Relaxed structures from a DFT study of N on O's site in a stack of orthorhombic Hf0.5Zr0.5O2 between W(001) electrodes

They can include metastable forms and reference structures, such as a clean host or a free molecule. Learned potentials proposed many of the starting structures, and made any amorphous part.

A periodic cell (Hf30NO119W78Zr30), relaxed in r2SCAN:
258
Lattice="11.3919 0 0 0.3881 11.6729 0 0.2704 -0.4301 26.0584" pbc="T T T"
W 10.198 6.917 0.033
W 10.864 2.387 0.081
W 3.959 3.288 0.091
W 8.289 4.207 0.058
W 9.47 11.429 0.054
W 8.676 1.988 1.429
W 10.547 4.681 1.43
W 9.803 9.144 1.44
W 2.799 10.021 1.437
W 7.237 10.941 1.428
W 11.263 0.169 1.456
W 4.229 1.087 1.543
W 1.706 2.882 1.463
W 6.139 3.776 1.464
W 3.589 5.528 1.51
W 7.981 6.483 1.456
W 0.987 7.383 1.467
W 5.426 8.295 1.508
W 2.072 0.621 3.102
W 6.479 1.533 3.061
W 10.896 2.434 3.092
W 3.908 3.326 3.13
W 8.337 4.233 3.107
W 1.335 5.105 3.065
W 5.781 6.026 3.076
W 10.171 6.92 3.097
W 3.2 7.792 3.066
W 7.612 8.707 3.09
W 0.632 9.595 3.101
W 5.017 10.489 3.061
W 9.456 11.389 3.081
W 7.241 10.955 4.533
W 11.282 0.18 4.605
W 4.276 1.072 4.61
W 8.696 1.992 4.585
W 1.719 2.873 4.602
W 6.127 3.783 4.606
W 10.512 4.685 4.605
W 3.547 5.561 4.641
W 7.969 6.485 4.645
W 0.987 7.351 4.623
W 9.835 9.152 4.642
W 2.835 10.046 4.602
W 5.403 8.242 4.652
W 6.516 1.575 6.201
W 10.89 2.44 6.201
W 1.289 5.055 6.21
W 5.759 5.977 6.193
W 3.171 7.796 6.209
W 7.635 8.785 6.242
W 0.679 9.62 6.237
W 5.024 10.459 6.196
W 9.454 11.386 6.175
W 2.078 0.603 6.281
W 3.9 3.337 6.262
W 8.301 4.239 6.267
W 10.159 6.9 6.282
W 7.23 11.047 7.483
W 4.328 1.101 7.596
W 11.138 0.148 7.68
W 8.898 1.972 7.682
W 1.696 2.863 7.663
W 10.401 4.679 7.715
W 0.99 7.323 7.686
W 2.933 9.98 7.708
W 6.069 3.756 7.775
W 3.458 5.586 7.81
W 7.899 6.791 7.798
W 5.386 7.892 7.825
W 10.132 9.129 7.897
O 9.866 0.992 9.326
O 1.933 6.178 9.262
O 4.435 6.848 9.297
O 7.168 11.096 9.384
O 4.38 0.946 9.608
O 0.877 2.445 9.625
N 6.128 3.402 9.649
Hf 2.343 0.717 9.736
O 10.975 4.799 9.736
O 3.147 10.32 9.676
O 9.668 9.721 9.791
Hf 7.713 9.187 9.939
Hf 6.32 1.334 10.224
Hf 9.093 5.923 10.184
Hf 10.285 2.822 10.302
Hf 1.729 4.296 10.26
Hf 5.497 5.266 10.373
Hf 4.251 8.774 10.388
Hf 0.91 7.488 10.547
Hf 11.008 11.125 10.539
O 3.559 4.65 11.231
O 6.049 9.188 11.249
O 1.117 -0.079 11.377
O 2.602 2.13 11.429
O 7.896 2.195 11.446
O 10.483 6.903 11.38
O 11.781 9.257 11.41
O 9.358 4.307 11.536
O 7.367 5.875 11.479
O 2.634 8.113 11.572
O 4.911 6.949 11.685
O 7.451 11.408 11.655
O 10.402 1.335 11.806
O 8.312 8.382 11.837
O 0.44 3.542 11.901
O 1.387 5.896 11.86
O 5.227 1.369 12.072
O 3.946 10.375 12.086
O 5.72 4.178 12.279
O 9.961 10.68 12.295
Zr 0.954 1.664 12.689
Zr 4.106 2.937 12.659
Zr 7.659 3.928 12.725
Zr 6.584 7.579 12.724
Zr 2.077 9.956 12.711
Zr 8.487 0.66 12.783
Zr 10.987 5.202 12.832
Zr 3.296 6.289 12.768
Zr 10.106 8.701 12.755
Zr 5.769 11.019 12.752
O 5.947 9.248 13.937
O 1.06 -0.066 13.954
O 2.607 2.093 13.999
O 9.457 4.458 14.037
O 3.407 4.599 13.966
O 10.401 6.948 13.951
O 0.55 9.092 14.008
O 7.078 -0.219 14.137
O 7.932 2.315 14.057
O 5.013 6.747 14.121
O 2.551 7.307 14.423
O 11.541 2.63 14.469
O 7.058 4.969 14.55
O 0.786 5.244 14.548
O 7.742 7.562 14.472
O 4.628 0.23 14.578
O 9.754 0.603 14.588
O 5.225 2.901 14.618
O 9.501 9.535 14.618
O 3.184 9.877 14.594
Hf 11.193 10.682 15.249
Hf 2.735 0.211 15.305
Hf 6.301 1.352 15.347
Hf 9.673 2.568 15.313
Hf 1.869 3.636 15.294
Hf 5.153 4.891 15.293
Hf 8.735 6.001 15.309
Hf 0.666 7.281 15.288
Hf 4.27 8.325 15.324
Hf 7.58 9.601 15.301
O 0.924 -0.269 16.537
O 2.471 1.902 16.539
O 3.374 4.411 16.536
O 10.306 6.739 16.464
O 5.802 9.075 16.526
O 7.85 2.085 16.593
O 9.373 4.257 16.563
O 4.907 6.576 16.645
O 11.831 8.92 16.625
O 7.314 11.236 16.598
O 0.711 3.65 17.031
O 1.349 6.321 17.047
O 8.226 8.625 17.035
O 10.058 10.686 16.983
O 5.183 1.341 17.102
O 10.31 1.66 17.059
O 5.827 3.996 17.104
O 7.643 6.012 17.109
O 3.127 8.336 17.059
O 3.734 10.974 17.096
Zr 8.619 0.515 17.826
Zr 0.804 1.584 17.849
Zr 10.999 5.186 17.755
Zr 10.078 8.697 17.822
Zr 4.105 2.886 17.872
Zr 7.698 3.965 17.873
Zr 3.199 6.336 17.884
Zr 6.526 7.548 17.867
Zr 2.038 9.871 17.895
Zr 5.62 11.001 17.851
O 10.416 6.967 18.957
O 7.044 -0.157 19.101
O 1.165 -0.052 19.118
O 2.567 2.19 19.1
O 9.528 4.456 19.124
O 3.538 4.66 19.1
O 5.945 9.336 19.111
O 7.984 2.313 19.184
O 5.079 6.865 19.27
O 0.56 9.16 19.355
O 9.45 9.788 19.438
O 9.795 0.602 19.507
O 0.855 5.258 19.526
O 4.657 0.319 19.619
O 11.515 2.608 19.572
O 7.838 7.67 19.569
O 3.341 9.838 19.614
O 5.276 2.908 19.686
O 7.065 4.967 19.664
O 2.643 7.306 19.658
Hf 0.667 7.214 20.23
Hf 8.837 6.083 20.314
Hf 7.6 9.678 20.251
Hf 2.819 0.061 20.445
Hf 6.436 1.346 20.427
Hf 9.652 2.561 20.412
Hf 1.788 3.641 20.352
Hf 5.143 5.007 20.37
Hf 4.347 8.362 20.615
Hf 11.119 10.752 20.568
O 10.41 6.699 21.429
O 2.531 1.829 21.641
O 3.279 4.441 21.646
O 7.55 11.194 21.601
O 9.458 4.323 21.727
O 6.178 8.931 21.717
O 1.463 11.216 21.687
O 7.937 2.209 21.78
O 10.294 1.039 21.877
O 4.853 6.52 21.889
O 10.406 9.564 21.928
O 0.565 3.43 22.029
O 5.785 3.903 22.025
O 7.678 6.264 22.02
O 1.319 6.441 21.991
O 5.258 1.196 22.116
O 4.1 10.793 22.102
O 3.111 8.286 22.274
Zr 4.154 2.791 22.552
Zr 7.603 4.306 22.724
Zr 0.78 1.35 22.754
Zr 11.178 5.316 22.778
Zr 3.057 6.298 23.037
Zr 6.023 10.967 22.98
Zr 6.414 7.418 23.34
Zr 8.88 1.228 23.508
Zr 2.856 9.882 23.624
Zr 10.197 8.931 23.927
O 6.95 0.651 24.036
O 1.515 5.051 23.999
O 8.046 8.469 23.976
O 0.927 9.222 24.025
O 1.933 0.297 24.101
O 6.589 5.435 24.136
O 10.365 6.635 24.104
O 5.195 9.38 24.117
O 9.77 11.007 24.103
O 10.852 1.895 24.211
O 8.498 3.26 24.212
O 3.82 3.332 24.341
W 6.455 0.801 25.921
W 1.756 5.019 25.909
W 5.163 10.204 25.933
W 2.431 0.097 26.035
W 5.992 5.819 25.961
W 3.631 7.119 25.982
W 7.832 8.259 26.033
W 0.923 9.184 26.043

A periodic cell (Hf30NO119W78Zr30), relaxed in r2SCAN:
258
Lattice="11.3919 0 0 0.3881 11.6729 0 0.2704 -0.4301 26.0584" pbc="T T T"
W 8.325 4.212 0.048
W 10.217 6.92 0.031
W 10.893 2.39 0.076
W 4.023 3.295 0.066
W 9.496 11.432 0.055
W 8.708 1.995 1.424
W 10.58 4.69 1.423
W 8.01 6.493 1.445
W 9.834 9.155 1.432
W 2.828 10.036 1.435
W 7.268 10.959 1.429
W 11.291 0.179 1.455
W 1.741 2.89 1.452
W 6.181 3.784 1.462
W 3.622 5.538 1.498
W 1.016 7.392 1.451
W 5.457 8.314 1.489
W 4.255 1.097 1.555
W 2.102 0.64 3.099
W 6.514 1.537 3.057
W 10.933 2.442 3.084
W 3.948 3.338 3.111
W 8.374 4.241 3.092
W 1.373 5.114 3.051
W 5.818 6.041 3.06
W 10.204 6.932 3.091
W 3.228 7.808 3.053
W 7.645 8.728 3.082
W 0.655 9.608 3.109
W 5.049 10.509 3.054
W 9.483 11.396 3.09
W 11.314 0.184 4.608
W 4.321 1.096 4.612
W 8.727 1.987 4.569
W 1.762 2.881 4.6
W 6.159 3.792 4.614
W 10.562 4.694 4.592
W 3.579 5.58 4.62
W 8.012 6.504 4.619
W 1.014 7.366 4.604
W 5.441 8.282 4.611
W 9.852 9.161 4.636
W 2.855 10.067 4.598
W 7.276 10.969 4.552
W 6.571 1.598 6.219
W 10.928 2.445 6.197
W 3.954 3.347 6.233
W 8.378 4.228 6.202
W 1.346 5.071 6.202
W 5.785 6.027 6.158
W 3.207 7.81 6.166
W 5.056 10.512 6.171
W 9.487 11.375 6.2
W 2.126 0.632 6.28
W 10.203 6.934 6.288
W 7.635 8.754 6.269
W 0.71 9.616 6.271
W 7.207 11.013 7.495
W 4.4 1.2 7.619
W 1.744 2.891 7.647
W 1.098 7.28 7.648
W 11.234 0.163 7.681
W 8.899 1.982 7.669
W 10.464 4.687 7.677
W 5.266 8.078 7.747
W 3.028 10.016 7.713
W 6.196 4.094 7.78
W 7.879 6.469 7.75
W 10.025 9.25 7.808
W 3.603 5.499 7.865
O 9.895 1 9.297
N 7.126 5.064 9.255
O 1.982 6.235 9.277
O 4.546 6.905 9.278
O 7.057 11.008 9.415
O 4.4 1.089 9.616
O 0.944 2.492 9.611
Hf 2.351 0.738 9.744
O 10.965 4.824 9.72
O 3.177 10.366 9.678
O 9.601 9.729 9.754
Hf 7.668 9.111 9.929
Hf 8.966 5.754 10.147
Hf 1.745 4.357 10.239
Hf 6.339 1.135 10.307
Hf 10.354 2.802 10.27
Hf 4.223 8.773 10.394
Hf 5.483 5.366 10.458
Hf 0.814 7.459 10.53
Hf 10.992 11.094 10.487
O 3.497 4.634 11.327
O 6.017 9.146 11.266
O 1.091 -0.104 11.371
O 7.83 2.133 11.385
O 10.391 6.864 11.384
O 11.729 9.228 11.374
O 2.605 2.039 11.474
O 2.571 8.106 11.542
O 9.356 4.204 11.552
O 4.856 6.937 11.724
O 7.441 11.349 11.669
O 10.386 1.343 11.79
O 7.392 5.915 11.8
O 0.469 3.541 11.883
O 5.785 3.876 11.895
O 1.334 5.915 11.853
O 8.267 8.454 11.886
O 5.179 1.257 12.09
O 3.919 10.326 12.11
O 9.981 10.678 12.293
Zr 4.085 2.895 12.649
Zr 0.929 1.643 12.698
Zr 7.646 3.899 12.713
Zr 10.069 8.676 12.744
Zr 2.035 9.937 12.7
Zr 8.496 0.633 12.781
Zr 10.943 5.192 12.805
Zr 3.219 6.291 12.799
Zr 6.572 7.571 12.779
Zr 5.734 10.964 12.796
O 1.036 -0.081 13.956
O 2.59 2.083 14.018
O 7.944 2.296 14.035
O 9.449 4.443 14.05
O 3.444 4.583 13.965
O 10.368 6.929 13.957
O 0.53 9.071 13.995
O 5.917 9.247 14.007
O 7.072 -0.227 14.141
O 4.981 6.745 14.146
O 11.526 2.62 14.464
O 5.262 2.902 14.53
O 7.012 4.947 14.506
O 0.795 5.238 14.511
O 2.526 7.307 14.452
O 7.715 7.563 14.533
O 4.61 0.215 14.601
O 9.746 0.59 14.584
O 9.485 9.524 14.621
O 3.155 9.868 14.605
Hf 11.178 10.663 15.243
Hf 2.709 0.2 15.312
Hf 6.289 1.344 15.335
Hf 9.662 2.561 15.31
Hf 1.85 3.63 15.292
Hf 5.133 4.893 15.315
Hf 8.713 5.977 15.302
Hf 0.629 7.266 15.284
Hf 4.253 8.33 15.344
Hf 7.577 9.594 15.33
O 3.36 4.386 16.535
O 10.279 6.719 16.465
O 1.291 11.393 16.542
O 2.447 1.89 16.551
O 7.835 2.074 16.581
O 9.347 4.244 16.568
O 11.812 8.908 16.62
O 5.784 9.066 16.562
O 7.298 11.235 16.605
O 4.882 6.565 16.665
O 0.687 3.643 17.018
O 1.331 6.306 17.038
O 10.04 10.678 16.98
O 5.162 1.337 17.082
O 10.295 1.652 17.058
O 5.813 3.969 17.089
O 7.609 5.997 17.095
O 3.111 8.33 17.081
O 8.212 8.627 17.067
O 3.717 10.968 17.104
Zr 8.606 0.511 17.822
Zr 10.983 5.176 17.758
Zr 10.068 8.695 17.833
Zr 0.785 1.577 17.854
Zr 4.091 2.868 17.88
Zr 7.68 3.956 17.876
Zr 3.172 6.332 17.896
Zr 6.512 7.538 17.881
Zr 2.024 9.866 17.899
Zr 5.606 10.994 17.854
O 10.409 6.959 18.96
O 7.034 -0.161 19.102
O 1.147 -0.058 19.126
O 2.556 2.177 19.112
O 9.516 4.45 19.125
O 3.529 4.652 19.102
O 5.93 9.335 19.129
O 7.977 2.306 19.181
O 5.068 6.862 19.283
O 0.55 9.154 19.352
O 9.448 9.787 19.449
O 9.791 0.601 19.502
O 0.853 5.255 19.521
O 4.648 0.325 19.616
O 11.507 2.614 19.571
O 7.831 7.664 19.577
O 3.329 9.838 19.619
O 5.278 2.906 19.674
O 7.055 4.967 19.659
O 2.634 7.304 19.665
Hf 0.659 7.21 20.234
Hf 8.834 6.077 20.317
Hf 7.593 9.675 20.253
Hf 2.813 0.061 20.445
Hf 6.431 1.345 20.428
Hf 9.645 2.557 20.41
Hf 1.786 3.639 20.356
Hf 5.133 5.003 20.374
Hf 4.344 8.366 20.62
Hf 11.122 10.756 20.564
O 10.407 6.694 21.432
O 3.284 4.432 21.646
O 7.549 11.193 21.598
O 2.538 1.828 21.654
O 9.458 4.319 21.725
O 6.18 8.928 21.725
O 1.465 11.215 21.69
O 7.938 2.205 21.778
O 10.297 1.037 21.873
O 4.856 6.515 21.896
O 10.424 9.558 21.93
O 0.568 3.428 22.031
O 5.785 3.89 22.02
O 7.679 6.258 22.021
O 1.321 6.43 21.988
O 5.257 1.199 22.12
O 4.106 10.787 22.094
O 3.112 8.282 22.28
Zr 4.155 2.793 22.576
Zr 7.602 4.301 22.724
Zr 0.786 1.346 22.755
Zr 11.18 5.313 22.782
Zr 3.06 6.292 23.042
Zr 6.027 10.973 22.978
Zr 6.422 7.416 23.339
Zr 8.891 1.228 23.508
Zr 2.867 9.88 23.626
Zr 10.212 8.932 23.919
O 6.964 0.651 24.027
O 1.517 5.051 24
O 8.058 8.472 23.969
O 0.94 9.226 24.025
O 1.949 0.299 24.099
O 6.595 5.43 24.133
O 10.385 6.65 24.103
O 5.202 9.387 24.122
O 9.79 11.008 24.103
O 10.863 1.894 24.209
O 8.515 3.261 24.204
O 3.84 3.424 24.347
W 6.448 0.827 25.903
W 1.782 5.015 25.909
W 5.188 10.225 25.926
W 2.456 0.104 26.031
W 6.013 5.831 25.959
W 3.644 7.129 25.975
W 7.853 8.275 26.027
W 0.956 9.195 26.043

A periodic cell (Hf30NO119W78Zr30), relaxed in r2SCAN:
258
Lattice="11.3919 0 0 0.3881 11.6729 0 0.2704 -0.4301 26.0584" pbc="T T T"
W 10.183 6.921 0.04
W 10.861 2.384 0.086
W 3.965 3.286 0.09
W 8.289 4.194 0.064
W 9.465 11.42 0.06
W 8.67 1.985 1.44
W 10.545 4.681 1.425
W 9.797 9.142 1.442
W 2.791 10.02 1.436
W 7.233 10.935 1.431
W 11.254 0.169 1.462
W 4.221 1.086 1.545
W 1.7 2.882 1.467
W 6.139 3.766 1.481
W 3.589 5.526 1.512
W 7.973 6.474 1.456
W 0.979 7.381 1.463
W 5.42 8.292 1.502
W 2.058 0.626 3.104
W 6.475 1.521 3.053
W 10.888 2.433 3.1
W 3.912 3.327 3.134
W 8.331 4.228 3.118
W 1.339 5.104 3.064
W 5.779 6.019 3.082
W 10.166 6.918 3.103
W 3.196 7.79 3.066
W 7.605 8.699 3.093
W 0.617 9.599 3.11
W 5.006 10.485 3.051
W 9.447 11.382 3.095
W 7.228 10.928 4.54
W 11.264 0.188 4.622
W 4.259 1.067 4.597
W 8.686 1.978 4.596
W 1.714 2.873 4.614
W 6.119 3.783 4.637
W 10.526 4.688 4.592
W 3.549 5.564 4.645
W 7.962 6.484 4.648
W 0.973 7.364 4.621
W 5.396 8.236 4.642
W 9.818 9.147 4.648
W 2.812 10.05 4.597
W 6.478 1.501 6.135
W 10.894 2.459 6.224
W 1.313 5.074 6.205
W 5.757 5.994 6.228
W 3.161 7.806 6.196
W 5.001 10.463 6.172
W 9.434 11.382 6.199
W 2.078 0.616 6.285
W 3.922 3.334 6.27
W 8.331 4.231 6.251
W 10.159 6.905 6.288
W 7.62 8.734 6.28
W 0.659 9.638 6.257
W 7.179 10.971 7.486
W 4.328 1.115 7.586
W 11.106 0.209 7.68
W 1.71 2.888 7.65
W 10.481 4.707 7.667
W 0.995 7.332 7.663
W 2.951 9.997 7.713
W 8.668 2.014 7.75
W 6.235 3.73 7.82
W 3.495 5.569 7.812
W 7.824 6.545 7.845
W 5.332 8.047 7.784
W 10.054 9.184 7.865
N 7.198 2.615 9.028
O 9.876 0.981 9.312
O 1.935 6.23 9.257
O 4.428 6.893 9.26
O 7.078 11.033 9.413
O 4.412 1.08 9.592
O 0.96 2.476 9.619
O 10.989 4.807 9.72
O 3.17 10.353 9.675
Hf 2.377 0.729 9.772
O 9.625 9.742 9.783
Hf 7.678 9.133 9.947
Hf 5.847 5.629 10.055
Hf 9.131 5.882 10.196
Hf 6.358 1.164 10.338
Hf 10.355 2.8 10.25
Hf 1.724 4.376 10.254
Hf 4.264 8.797 10.389
Hf 0.893 7.518 10.545
Hf 10.995 11.128 10.549
O 6.039 9.163 11.297
O 1.108 -0.096 11.372
O 3.38 4.585 11.403
O 10.468 6.925 11.379
O 11.78 9.263 11.407
O 2.638 1.999 11.48
O 7.851 2.095 11.538
O 9.338 4.208 11.473
O 7.486 5.915 11.605
O 4.969 6.865 11.63
O 2.652 8.115 11.556
O 5.814 3.965 11.69
O 7.48 11.323 11.696
O 10.416 1.347 11.779
O 0.474 3.546 11.876
O 1.343 5.961 11.855
O 8.306 8.431 11.874
O 5.206 1.282 12.108
O 3.944 10.377 12.091
O 10.014 10.688 12.326
Zr 4.137 2.962 12.585
Zr 7.599 3.893 12.642
Zr 0.97 1.655 12.699
Zr 3.31 6.265 12.718
Zr 2.076 9.953 12.712
Zr 8.509 0.635 12.842
Zr 10.993 5.176 12.841
Zr 6.595 7.547 12.759
Zr 10.096 8.693 12.764
Zr 5.763 10.982 12.801
O 10.415 6.94 13.948
O 1.073 -0.063 13.956
O 2.629 2.116 14.009
O 9.466 4.461 14.022
O 3.5 4.609 13.98
O 0.559 9.091 14.009
O 5.952 9.242 13.987
O 7.974 2.331 14.078
O 5.004 6.777 14.097
O 7.085 -0.204 14.17
O 7.016 5.024 14.396
O 2.556 7.304 14.413
O 11.55 2.642 14.451
O 5.337 2.942 14.453
O 0.822 5.238 14.516
O 7.76 7.578 14.504
O 4.64 0.233 14.618
O 9.782 0.605 14.607
O 9.505 9.54 14.632
O 3.189 9.886 14.595
Hf 2.743 0.222 15.31
Hf 6.311 1.382 15.336
Hf 9.689 2.579 15.309
Hf 1.892 3.636 15.288
Hf 5.169 4.913 15.29
Hf 8.738 5.988 15.278
Hf 0.683 7.278 15.273
Hf 4.264 8.331 15.318
Hf 7.588 9.6 15.329
Hf 11.207 10.671 15.254
O 10.301 6.728 16.449
O 0.927 -0.267 16.541
O 2.469 1.904 16.548
O 3.389 4.396 16.535
O 5.799 9.072 16.547
O 7.856 2.08 16.602
O 9.359 4.258 16.553
O 4.899 6.576 16.637
O 11.838 8.914 16.621
O 7.323 11.24 16.616
O 0.703 3.65 17.01
O 5.842 3.959 17.045
O 1.35 6.311 17.035
O 10.068 10.683 16.99
O 5.176 1.353 17.078
O 10.31 1.664 17.07
O 7.608 5.998 17.054
O 3.123 8.336 17.061
O 8.227 8.625 17.059
O 3.733 10.976 17.104
Zr 10.996 5.185 17.744
Zr 8.622 0.512 17.826
Zr 10.086 8.697 17.822
Zr 5.624 11.004 17.846
Zr 0.8 1.586 17.85
Zr 4.105 2.881 17.881
Zr 7.697 3.956 17.867
Zr 3.194 6.339 17.881
Zr 6.527 7.543 17.866
Zr 2.042 9.873 17.895
O 10.417 6.963 18.952
O 7.044 -0.154 19.108
O 1.162 -0.05 19.122
O 2.564 2.195 19.108
O 9.524 4.458 19.116
O 3.547 4.665 19.097
O 5.941 9.342 19.119
O 7.986 2.314 19.19
O 5.075 6.872 19.268
O 0.558 9.158 19.353
O 9.451 9.784 19.441
O 9.794 0.6 19.515
O 0.858 5.257 19.515
O 4.652 0.333 19.609
O 11.512 2.613 19.571
O 7.056 4.98 19.633
O 7.835 7.664 19.57
O 3.337 9.841 19.617
O 5.29 2.915 19.671
O 2.64 7.308 19.653
Hf 0.665 7.211 20.226
Hf 8.836 6.078 20.312
Hf 7.6 9.676 20.251
Hf 2.818 0.065 20.443
Hf 6.438 1.346 20.428
Hf 9.653 2.556 20.415
Hf 1.783 3.644 20.356
Hf 5.144 5.013 20.368
Hf 4.347 8.367 20.612
Hf 11.119 10.748 20.569
O 10.407 6.698 21.426
O 2.53 1.828 21.649
O 3.281 4.438 21.645
O 7.547 11.191 21.603
O 9.452 4.321 21.725
O 6.178 8.926 21.72
O 1.464 11.212 21.691
O 7.936 2.205 21.786
O 10.293 1.037 21.882
O 4.849 6.52 21.889
O 10.407 9.561 21.932
O 0.56 3.428 22.03
O 5.787 3.897 22.015
O 7.668 6.252 22.014
O 1.317 6.428 21.983
O 5.253 1.196 22.113
O 4.1 10.788 22.097
O 3.104 8.283 22.27
Zr 4.153 2.792 22.557
Zr 7.6 4.299 22.73
Zr 0.779 1.346 22.757
Zr 11.173 5.316 22.779
Zr 3.052 6.297 23.036
Zr 6.019 10.966 22.978
Zr 6.409 7.411 23.336
Zr 8.879 1.221 23.511
Zr 2.849 9.879 23.618
Zr 10.194 8.925 23.928
O 6.945 0.65 24.034
O 1.509 5.051 24.002
O 8.042 8.457 23.976
O 0.924 9.218 24.026
O 1.931 0.29 24.102
O 6.58 5.427 24.135
O 10.367 6.635 24.105
O 5.192 9.376 24.116
O 9.763 11 24.108
O 10.851 1.886 24.216
O 8.498 3.253 24.217
O 3.824 3.347 24.344
W 6.438 0.794 25.915
W 1.764 5.015 25.91
W 5.157 10.205 25.927
W 2.429 0.086 26.036
W 5.981 5.819 25.96
W 3.62 7.116 25.98
W 7.823 8.248 26.03
W 0.919 9.186 26.044
